Relaxed structures: R-3m Pt2Te3(0001) on Ia-3 Lu2O3(110)

11 cells of Pt2Te3(0001) on 2 of Lu2O3(110), with [41-50] along [001]; the film is strained by +1.5% and −4.8% in the plane and +3.1% along its normal. The learned potential PET-MAD placed the film on the substrate, for up to three pairs of terminations. DFT then relaxed up to 6 Å on each side of the interface, with the rest of the substrate held and the rest of the film rigid, and the same atoms of each slab alone.

The interface (80 Lu, 120 O, 44 Pt and 66 Te atoms), relaxed in r2SCAN+rVV10:
310
Lattice="5.9118 8.3605 0 -11.8235 8.3605 0 0 0 48" pbc="T T F"
O 0.826 4.126 6.675
O -2.13 12.486 6.675
O -8.106 10.649 6.758
O 0.762 10.649 6.758
O -2.43 5.718 6.897
O -6.493 6.754 6.916
O 2.374 6.754 6.916
Lu -7.642 8.573 6.905
Lu 1.225 8.573 6.905
O -5.386 14.079 6.897
Lu 1.488 2.146 7.079
Lu -4.407 6.322 7.116
Lu 4.46 6.322 7.116
Lu -1.467 10.507 7.079
O -0.664 1.874 7.266
Lu -1.201 4.028 7.257
O -9.637 8.367 7.298
O -0.769 8.367 7.298
O -3.62 10.235 7.266
Lu -4.157 12.388 7.257
Lu -7.2 5.172 8.347
Lu 1.668 5.172 8.347
O -3.788 7.588 8.629
O 5.08 7.588 8.629
O -4.957 5.049 8.658
Lu -1.661 7.018 8.676
O -6.746 9.131 8.686
O 2.121 9.131 8.686
O -7.913 13.41 8.658
Lu -4.617 15.379 8.676
Lu -7.57 11.251 8.762
Lu 1.298 11.251 8.762
O -2.498 3.281 8.925
O -0.438 5.22 8.914
O -5.454 11.641 8.925
O -3.393 13.58 8.914
Lu -1.642 1.225 9.021
O 1.997 2.998 8.957
Lu -4.598 9.585 9.021
O -0.959 11.359 8.957
O -9.585 8.261 10.277
O -0.718 8.261 10.277
O -6.9 6.208 10.355
O 1.968 6.208 10.355
Lu -4.64 6.411 10.404
Lu 4.228 6.411 10.404
O -0.435 2.232 10.549
O -3.391 10.593 10.549
Lu -1.466 4.191 10.621
Lu -7.395 8.357 10.636
Lu 1.472 8.357 10.636
Lu -4.421 12.552 10.621
O -2.509 6.129 10.696
O -5.465 14.489 10.696
Lu -10.138 10.319 10.849
Lu -1.271 10.319 10.849
O -7.888 10.516 10.855
O 0.979 10.516 10.855
O -5.194 8.432 10.961
O 3.674 8.432 10.961
Lu -10.15 7.177 12.207
Lu -1.282 7.177 12.207
O -2.507 3.132 12.283
O -4.941 5.407 12.291
O -5.463 11.492 12.283
O -7.896 13.767 12.291
Lu -1.282 1.322 12.447
O -0.449 5.082 12.368
Lu -7.194 5.503 12.447
Lu 1.674 5.503 12.447
Lu -4.238 9.683 12.447
O -3.405 13.442 12.368
O 1.985 3.361 12.526
O -0.971 11.721 12.526
O -8.035 7.595 12.603
O 0.832 7.595 12.603
O -10.991 9.131 12.611
O -2.123 9.131 12.611
Lu -4.63 3.274 12.687
Lu -7.586 11.634 12.687
O -5.079 8.356 13.937
O 3.788 8.356 13.937
Lu -1.674 4.319 14.017
O -2.252 6.504 14.022
Lu -4.63 12.679 14.017
O -5.208 14.865 14.022
O -8.164 10.13 14.172
O 0.703 10.13 14.172
Lu 1.478 2.09 14.257
O -0.704 2.41 14.342
Lu -4.434 6.27 14.257
Lu 4.434 6.27 14.257
Lu -1.478 10.451 14.257
O -3.659 10.771 14.342
O -6.615 6.037 14.492
O 2.252 6.037 14.492
Lu -7.194 8.222 14.497
Lu 1.674 8.222 14.497
O -3.788 4.185 14.577
O -6.744 12.545 14.577
Lu -1.282 0.906 15.827
Lu -4.238 9.267 15.827
O 2.123 3.41 15.903
O -0.832 4.946 15.911
O -0.832 11.77 15.903
O -3.788 13.306 15.911
O -10.852 9.18 15.988
O -1.985 9.18 15.988
Lu -1.674 7.038 16.067
O -8.419 7.459 16.146
O 0.449 7.459 16.146
Lu -7.586 11.219 16.067
Lu 1.282 11.219 16.067
Lu -4.63 15.399 16.067
O -3.927 7.134 16.223
O 4.941 7.134 16.223
O -6.361 9.409 16.231
O 2.507 9.409 16.231
Lu -7.586 5.364 16.307
Lu 1.282 5.364 16.307
O -0.971 2.046 17.642
Lu 1.282 2.229 17.637
O -3.659 4.094 17.557
O -3.927 10.406 17.642
Lu -1.674 10.589 17.637
O -6.615 12.454 17.557
O -6.361 6.411 17.792
O 2.507 6.411 17.792
Lu -1.478 4.18 17.877
Lu -7.39 8.361 17.877
Lu 1.478 8.361 17.877
Lu -4.434 12.541 17.877
O -8.419 10.31 17.962
O 0.449 10.31 17.962
Lu -4.238 6.132 18.117
O -1.985 6.315 18.112
Lu -7.194 14.492 18.117
O -4.941 14.675 18.112
O 0.704 4.267 18.197
O -2.252 12.627 18.197
Lu -4.225 3.011 19.435
Lu -7.18 11.37 19.435
O -8.433 7.304 19.509
O 0.435 7.298 19.503
O -10.856 9.575 19.531
O -1.98 9.569 19.529
O -6.353 9.261 19.6
O 2.514 9.262 19.584
Lu -1.287 1.333 19.674
Lu -7.179 5.497 19.673
Lu 1.694 5.494 19.673
Lu -4.236 9.688 19.67
O -5.075 4.96 19.836
O -3.922 7.547 19.752
O 4.946 7.549 19.761
O -8.015 13.324 19.849
O -2.108 3.441 19.87
Lu -1.695 7.449 19.895
O -5.057 11.796 19.862
Lu -4.654 15.817 19.895
O 0.851 4.149 21.189
Lu -7.591 8.471 21.237
Lu 1.288 8.463 21.22
O -8.211 10.647 21.178
O 0.682 10.641 21.194
O -2.078 12.489 21.192
O -2.27 5.968 21.434
O -5.206 14.322 21.434
Lu 1.462 2.068 21.524
O 2.237 6.57 21.542
Lu -1.48 10.408 21.525
Lu -4.479 6.288 21.566
Lu 4.396 6.301 21.582
O -6.641 6.571 21.563
O -0.721 1.863 21.72
O -3.666 10.215 21.713
Lu -1.291 4.061 21.836
O -9.7 8.342 21.849
O -0.828 8.336 21.85
Lu -4.234 12.405 21.814
O -4.988 4.865 23.011
Lu 1.686 4.995 22.974
O 2.21 9.127 23.002
Lu -1.241 13.313 22.972
O -3.739 7.659 23.125
O -6.748 9.151 23.067
Lu -7.618 11.227 23.137
O -7.971 13.282 23.061
Lu -1.717 7.027 23.163
O 5.196 7.672 23.156
Lu 1.284 11.181 23.153
Lu -4.617 15.362 23.158
O -5.474 11.55 23.294
O 2.012 2.901 23.43
O -2.481 3.191 23.37
O -0.369 5.442 23.395
Lu -4.772 9.509 23.355
Lu 4.164 9.532 23.391
O -0.892 11.202 23.443
O -3.291 13.745 23.423
Te 0.065 2.124 26.065
Te -2.632 5.206 26.065
Te 1.189 5.925 26.143
Te -9.103 7.495 26.13
Te -1.579 8.952 26.106
Te -4.245 11.976 26.125
Te -6.961 15.009 26.121
Te -5.301 8.247 26.229
Te 2.162 9.751 26.151
Te -0.528 12.808 26.152
Te -7.972 11.253 26.255
Pt -4.265 3.632 27.523
Pt -0.504 4.366 27.483
Pt 0.574 8.155 27.543
Pt 4.338 8.926 27.523
Pt -4.804 14.243 27.544
Pt 3.273 5.127 27.619
Pt -6.965 6.656 27.575
Pt -3.175 7.395 27.582
Pt -9.652 9.686 27.563
Pt -5.854 10.454 27.649
Pt -2.114 11.208 27.556
Te -2.125 2.821 28.899
Te -1.041 6.571 28.93
Te -11.287 8.119 28.928
Te -2.67 13.43 28.941
Te 1.599 3.56 28.977
Te -4.825 5.846 28.958
Te 2.712 7.374 28.963
Te -7.533 8.896 29.015
Te -3.702 9.644 29.01
Te 0.043 10.4 28.953
Te -6.395 12.705 29.012
Te -0.028 1.931 31.669
Te -2.715 4.971 31.669
Te 1.047 5.731 31.669
Te -9.164 7.252 31.669
Te -5.402 8.012 31.669
Te -1.64 8.772 31.669
Te 2.122 9.532 31.669
Te -8.089 11.052 31.669
Te -4.327 11.812 31.669
Te -0.565 12.572 31.669
Te -7.014 14.852 31.669
Pt -4.343 3.398 32.918
Pt -0.581 4.158 32.918
Pt 3.181 4.918 32.918
Pt -7.031 6.439 32.918
Pt -3.269 7.199 32.918
Pt 0.493 7.959 32.918
Pt 4.256 8.719 32.918
Pt -9.718 9.479 32.918
Pt -5.956 10.239 32.918
Pt -2.194 10.999 32.918
Pt -4.881 14.039 32.918
Pt -2.202 2.606 34.414
Pt 1.56 3.366 34.414
Pt -4.889 5.646 34.414
Pt -1.127 6.406 34.414
Pt 2.635 7.166 34.414
Pt -7.577 8.686 34.414
Pt -3.814 9.446 34.414
Pt -0.053 10.206 34.414
Pt -6.502 12.486 34.414
Pt -2.74 13.246 34.414
Pt -5.427 16.287 34.414
Te -0.069 1.792 35.662
Te -2.756 4.832 35.662
Te 1.006 5.592 35.662
Te -9.205 7.112 35.662
Te -5.443 7.872 35.662
Te -1.681 8.633 35.662
Te 2.081 9.393 35.662
Te -8.13 10.913 35.662
Te -4.368 11.673 35.662
Te -0.606 12.433 35.662
Te -7.056 14.713 35.662
Te -4.392 3.228 38.407
Te -0.63 3.988 38.407
Te 3.132 4.748 38.407
Te -7.079 6.268 38.407
Te -3.317 7.028 38.407
Te 0.445 7.788 38.407
Te 4.207 8.548 38.407
Te -9.766 9.308 38.407
Te -6.004 10.068 38.407
Te -2.242 10.828 38.407
Te -4.929 13.869 38.407
Pt -2.257 2.419 39.82
Pt 1.505 3.179 39.82
Pt -4.944 5.459 39.82
Pt -1.182 6.219 39.82
Pt 2.58 6.979 39.82
Pt -7.632 8.499 39.82
Pt -3.869 9.259 39.82
Pt -0.107 10.019 39.82
Pt -6.557 12.299 39.82
Pt -2.795 13.059 39.82
Pt -5.482 16.099 39.82
Te -0.122 1.607 41.258
Te -2.809 4.647 41.258
Te 0.953 5.407 41.258
Te -9.259 6.927 41.258
Te -5.497 7.687 41.258
Te -1.734 8.447 41.258
Te 2.027 9.207 41.258
Te -8.184 10.727 41.258
Te -4.422 11.487 41.258
Te -0.66 12.247 41.258
Te -7.109 14.528 41.258

The strained slab of R-3m Pt2Te3(0001) alone (44 Pt and 66 Te atoms), relaxed in r2SCAN+rVV10:
110
Lattice="5.9118 8.3605 0 -11.8235 8.3605 0 0 0 28.8" pbc="T T F"
Te 0.066 2.14 6.856
Te -2.621 5.18 6.856
Te 1.141 5.94 6.856
Te -9.07 7.46 6.856
Te -5.308 8.22 6.856
Te -1.546 8.98 6.856
Te 2.216 9.741 6.856
Te -7.995 11.261 6.856
Te -4.233 12.021 6.856
Te -0.471 12.781 6.856
Te -6.92 15.061 6.856
Pt -4.249 3.61 8.277
Pt -0.487 4.37 8.277
Pt 3.275 5.13 8.277
Pt -6.936 6.65 8.277
Pt -3.174 7.41 8.277
Pt 0.588 8.17 8.277
Pt 4.35 8.93 8.277
Pt -9.623 9.691 8.277
Pt -5.861 10.45 8.277
Pt -2.099 11.21 8.277
Pt -4.786 14.251 8.277
Te -2.113 2.806 9.677
Te 1.649 3.566 9.677
Te -4.8 5.846 9.677
Te -1.038 6.606 9.677
Te 2.724 7.366 9.677
Te -11.25 8.126 9.677
Te -7.487 8.886 9.677
Te -3.726 9.646 9.677
Te 0.037 10.406 9.677
Te -6.413 12.687 9.677
Te -2.651 13.447 9.677
Te 0.006 1.961 12.402
Te -2.681 5.001 12.402
Te 1.081 5.761 12.402
Te -9.13 7.281 12.402
Te -5.368 8.041 12.402
Te -1.606 8.801 12.402
Te 2.156 9.561 12.402
Te -8.056 11.081 12.402
Te -4.294 11.841 12.402
Te -0.532 12.601 12.402
Te -6.981 14.882 12.402
Pt -4.31 3.428 13.651
Pt -0.548 4.188 13.651
Pt 3.214 4.948 13.651
Pt -6.997 6.468 13.651
Pt -3.235 7.228 13.651
Pt 0.527 7.988 13.651
Pt 4.289 8.748 13.651
Pt -9.684 9.508 13.651
Pt -5.922 10.268 13.651
Pt -2.16 11.028 13.651
Pt -4.847 14.068 13.651
Pt -2.168 2.635 15.147
Pt 1.594 3.395 15.147
Pt -4.856 5.676 15.147
Pt -1.094 6.436 15.147
Pt 2.668 7.195 15.147
Pt -7.543 8.716 15.147
Pt -3.781 9.476 15.147
Pt -0.019 10.236 15.147
Pt -6.468 12.516 15.147
Pt -2.706 13.276 15.147
Pt -5.393 16.316 15.147
Te -0.035 1.822 16.395
Te -2.722 4.862 16.395
Te 1.04 5.622 16.395
Te -9.171 7.142 16.395
Te -5.409 7.902 16.395
Te -1.647 8.662 16.395
Te 2.115 9.422 16.395
Te -8.097 10.942 16.395
Te -4.335 11.702 16.395
Te -0.573 12.462 16.395
Te -7.022 14.742 16.395
Te -4.358 3.257 19.14
Te -0.596 4.017 19.14
Te 3.166 4.777 19.14
Te -7.045 6.298 19.14
Te -3.283 7.058 19.14
Te 0.479 7.818 19.14
Te 4.241 8.578 19.14
Te -9.732 9.338 19.14
Te -5.97 10.098 19.14
Te -2.208 10.858 19.14
Te -4.895 13.898 19.14
Pt -2.223 2.448 20.553
Pt 1.539 3.208 20.553
Pt -4.911 5.488 20.553
Pt -1.148 6.248 20.553
Pt 2.614 7.008 20.553
Pt -7.598 8.528 20.553
Pt -3.836 9.288 20.553
Pt -0.074 10.049 20.553
Pt -6.523 12.329 20.553
Pt -2.761 13.089 20.553
Pt -5.448 16.129 20.553
Te -0.088 1.636 21.991
Te -2.776 4.676 21.991
Te 0.986 5.436 21.991
Te -9.225 6.957 21.991
Te -5.463 7.717 21.991
Te -1.701 8.477 21.991
Te 2.061 9.237 21.991
Te -8.15 10.757 21.991
Te -4.388 11.517 21.991
Te -0.626 12.277 21.991
Te -7.075 14.557 21.991

The interface (80 Lu, 120 O, 44 Pt and 66 Te atoms), relaxed in r2SCAN+rVV10:
310
Lattice="5.9118 8.3605 0 -11.8235 8.3605 0 0 0 48" pbc="T T F"
Lu 1.667 4.94 6.827
O -5.064 4.956 6.832
O -3.636 7.742 6.756
O 5.231 7.742 6.756
O -6.857 9.109 6.754
O 2.011 9.109 6.754
O -8.02 13.316 6.832
Lu -1.288 13.3 6.827
O -0.438 5.33 6.922
O -3.394 13.69 6.922
Lu -1.708 7.018 7.04
Lu -7.609 11.172 7.019
Lu 1.258 11.172 7.019
Lu -4.664 15.379 7.04
O 1.951 2.932 7.096
O -2.59 3.157 7.147
O -1.005 11.293 7.096
O -5.546 11.518 7.147
Lu -4.771 9.493 7.2
Lu 4.097 9.493 7.2
Lu -4.627 6.384 8.333
Lu 4.241 6.384 8.333
O -9.61 8.266 8.364
O -0.742 8.266 8.364
O -6.918 6.172 8.494
O 1.949 6.173 8.494
O -0.464 2.188 8.649
Lu -1.437 4.136 8.585
O -3.42 10.548 8.649
Lu -4.393 12.496 8.585
Lu -7.423 8.334 8.668
Lu 1.444 8.334 8.668
O -2.495 6.112 8.763
O -5.451 14.472 8.763
O -5.255 8.445 9.025
O 3.612 8.445 9.025
Lu -10.188 10.306 8.966
Lu -1.321 10.306 8.966
O -7.92 10.463 9.009
O 0.948 10.463 9.009
O -4.913 5.439 10.348
Lu -1.287 7.152 10.327
O -7.869 13.799 10.348
Lu -4.243 15.513 10.327
O -2.499 3.146 10.375
O -5.455 11.506 10.375
Lu -1.303 1.327 10.538
O -0.446 5.077 10.468
Lu -4.259 9.687 10.538
O -3.402 13.438 10.468
O 1.973 3.367 10.628
Lu -7.19 5.506 10.56
Lu 1.678 5.506 10.56
O -0.983 11.727 10.628
O -8.06 7.6 10.711
O 0.807 7.6 10.711
O -11.003 9.106 10.725
O -2.136 9.106 10.725
Lu -4.619 3.291 10.776
Lu -7.575 11.652 10.776
O -5.079 8.356 12.049
O 3.788 8.356 12.049
Lu -1.674 4.319 12.129
O -2.252 6.504 12.134
Lu -4.63 12.679 12.129
O -5.208 14.865 12.134
O -8.164 10.13 12.284
O 0.703 10.13 12.284
Lu 1.478 2.09 12.369
Lu -4.434 6.27 12.369
Lu 4.434 6.27 12.369
Lu -1.478 10.451 12.369
O -0.704 2.41 12.454
O -3.659 10.771 12.454
O -6.615 6.037 12.604
O 2.252 6.037 12.604
Lu -7.194 8.222 12.609
Lu 1.674 8.222 12.609
O -3.788 4.185 12.689
O -6.744 12.545 12.689
Lu -1.282 0.906 13.939
Lu -4.238 9.267 13.939
O 2.123 3.41 14.015
O -0.832 4.946 14.023
O -0.832 11.77 14.015
O -3.788 13.306 14.023
O -10.852 9.18 14.1
O -1.985 9.18 14.1
Lu -1.674 7.038 14.179
Lu -7.586 11.219 14.179
Lu 1.282 11.219 14.179
Lu -4.63 15.399 14.179
O -3.927 7.134 14.335
O 4.941 7.134 14.335
O -8.419 7.459 14.258
O 0.449 7.459 14.258
O -6.361 9.409 14.343
O 2.507 9.409 14.343
Lu -7.586 5.364 14.419
Lu 1.282 5.364 14.419
Lu 1.282 2.229 15.749
O -3.659 4.094 15.669
Lu -1.674 10.589 15.749
O -6.615 12.454 15.669
O -0.971 2.046 15.754
O -3.927 10.406 15.754
O -6.361 6.411 15.904
O 2.507 6.411 15.904
Lu -1.478 4.18 15.989
Lu -7.39 8.361 15.989
Lu 1.478 8.361 15.989
Lu -4.434 12.541 15.989
O -8.419 10.31 16.074
O 0.449 10.31 16.074
Lu -4.238 6.132 16.229
O -1.985 6.315 16.224
Lu -7.194 14.492 16.229
O -4.941 14.675 16.224
O 0.704 4.267 16.309
O -2.252 12.627 16.309
Lu -4.238 2.997 17.559
O -8.419 7.312 17.635
O 0.449 7.312 17.635
O -10.852 9.587 17.643
O -1.985 9.587 17.643
Lu -7.194 11.357 17.559
O -6.361 9.262 17.72
O 2.507 9.262 17.72
Lu -1.282 1.322 17.799
Lu -7.194 5.503 17.799
Lu 1.674 5.503 17.799
Lu -4.238 9.683 17.799
O -3.927 7.541 17.878
O 4.941 7.541 17.878
O -2.123 3.414 17.955
O -5.079 4.951 17.963
Lu -10.542 7.454 18.039
Lu -1.674 7.454 18.039
O -5.079 11.775 17.955
O -8.035 13.311 17.963
O 0.82 4.182 19.278
O -2.139 12.54 19.28
Lu -7.594 8.506 19.358
Lu 1.273 8.508 19.361
O -8.163 10.679 19.361
O 0.698 10.682 19.36
O -2.254 5.954 19.542
O -5.212 14.31 19.545
Lu -4.431 6.284 19.592
Lu 4.437 6.282 19.596
Lu -10.346 10.445 19.583
Lu -1.481 10.44 19.592
O -6.619 6.602 19.672
O 2.258 6.607 19.667
Lu -1.271 4.039 19.82
Lu -4.226 12.391 19.828
O -0.703 1.857 19.861
O -9.72 8.352 19.944
O -0.843 8.354 19.933
O -3.659 10.213 19.863
Lu -7.174 5.113 21.173
Lu 1.703 5.121 21.165
O -6.695 9.165 21.219
O 2.15 9.175 21.239
O -4.954 5.008 21.274
O -3.804 7.587 21.283
O 5.055 7.6 21.297
O -7.907 13.376 21.296
Lu -7.556 11.246 21.417
Lu 1.301 11.259 21.41
O 2.023 2.965 21.509
O -2.461 3.287 21.536
Lu -1.696 7.045 21.505
O -0.959 11.316 21.531
O -5.415 11.639 21.544
Lu -4.662 15.377 21.503
O -0.445 5.228 21.579
O -3.413 13.574 21.601
Lu -1.621 1.216 21.79
Lu -4.569 9.556 21.793
O -6.858 6.278 22.892
O 1.976 6.338 22.863
Lu -4.666 6.454 22.909
Lu 4.17 6.494 22.919
O -9.573 8.296 22.866
O -0.731 8.386 22.859
O -0.327 2.354 23.144
Lu -1.42 4.223 23.078
Lu -7.352 8.354 23.062
Lu 1.49 8.405 23.086
Lu -4.408 12.553 23.104
O -2.642 5.901 23.221
Lu -10.054 10.247 23.248
O -3.314 10.7 23.178
Lu -1.209 10.32 23.322
O -5.644 14.238 23.264
O -7.932 10.48 23.387
O 0.924 10.58 23.399
O -5.25 8.411 23.505
O 3.583 8.468 23.534
Te -4.284 4.793 26.035
Te -3.222 8.574 25.959
Te -5.895 11.626 26.019
Te -2.09 12.434 25.989
Te -1.568 1.776 26.057
Te -0.505 5.5 26.085
Te 3.292 6.284 26.102
Te -7.017 7.855 26.146
Te 0.623 9.298 26.094
Te -4.784 15.498 26.052
Te -9.684 10.885 26.231
Pt -2.655 6.368 27.444
Pt -5.319 9.409 27.442
Pt -1.576 10.152 27.4
Pt -4.254 13.211 27.429
Pt -6.408 5.607 27.474
Pt 1.134 7.094 27.505
Pt 4.892 7.89 27.493
Pt 2.195 10.919 27.48
Pt -7.989 12.448 27.521
Pt 0.017 3.321 27.584
Pt -9.107 8.642 27.589
Te -1.03 7.934 28.828
Te -3.683 10.965 28.811
Te -2.135 4.139 28.906
Te -8.552 6.386 28.903
Te -4.768 7.177 28.855
Te 2.748 8.688 28.886
Te -7.416 10.208 28.945
Te 0.034 11.726 28.867
Te -6.348 14.011 28.866
Te 0.558 1.082 28.967
Te 1.7 4.879 28.964
Te -1.497 1.967 31.599
Te -4.184 5.008 31.599
Te -0.422 5.768 31.599
Te 3.34 6.527 31.599
Te -6.871 8.048 31.599
Te -3.109 8.808 31.599
Te 0.653 9.568 31.599
Te -9.558 11.088 31.599
Te -5.796 11.848 31.599
Te -2.034 12.608 31.599
Te -4.721 15.648 31.599
Pt -3.63 2.78 32.848
Pt 0.132 3.541 32.848
Pt -6.318 5.821 32.848
Pt -2.555 6.581 32.848
Pt 1.206 7.341 32.848
Pt 4.968 8.101 32.848
Pt -9.005 8.861 32.848
Pt -5.243 9.621 32.848
Pt -1.481 10.381 32.848
Pt -7.93 12.661 32.848
Pt -4.168 13.421 32.848
Pt 0.678 1.293 34.345
Pt -2.01 4.333 34.345
Pt 1.753 5.093 34.345
Pt -8.459 6.613 34.345
Pt -4.697 7.373 34.345
Pt -0.935 8.133 34.345
Pt 2.827 8.893 34.345
Pt -7.384 10.413 34.345
Pt -3.622 11.173 34.345
Pt 0.14 11.933 34.345
Pt -6.309 14.213 34.345
Te -1.456 2.106 35.592
Te -4.143 5.147 35.592
Te -0.381 5.907 35.592
Te 3.381 6.667 35.592
Te -6.83 8.187 35.592
Te -3.068 8.947 35.592
Te 0.694 9.707 35.592
Te -9.517 11.227 35.592
Te -5.755 11.987 35.592
Te -1.993 12.747 35.592
Te -4.68 15.787 35.592
Te -3.582 2.951 38.338
Te 0.18 3.711 38.338
Te -6.269 5.991 38.338
Te -2.507 6.751 38.338
Te 1.255 7.511 38.338
Te 5.017 8.271 38.338
Te -8.956 9.031 38.338
Te -5.194 9.791 38.338
Te -1.432 10.551 38.338
Te -7.882 12.831 38.338
Te -4.12 13.591 38.338
Pt 0.733 1.48 39.75
Pt -1.955 4.52 39.75
Pt 1.807 5.28 39.75
Pt -8.404 6.8 39.75
Pt -4.642 7.56 39.75
Pt -0.88 8.32 39.75
Pt 2.882 9.08 39.75
Pt -7.329 10.601 39.75
Pt -3.567 11.361 39.75
Pt 0.195 12.121 39.75
Pt -6.254 14.401 39.75
Te -1.402 2.292 41.189
Te -4.09 5.332 41.189
Te -0.328 6.092 41.189
Te 3.434 6.852 41.189
Te -10.539 7.612 41.189
Te -6.777 8.372 41.189
Te -3.015 9.132 41.189
Te 0.747 9.892 41.189
Te -9.464 11.412 41.189
Te -5.702 12.172 41.189
Te -1.94 12.932 41.189
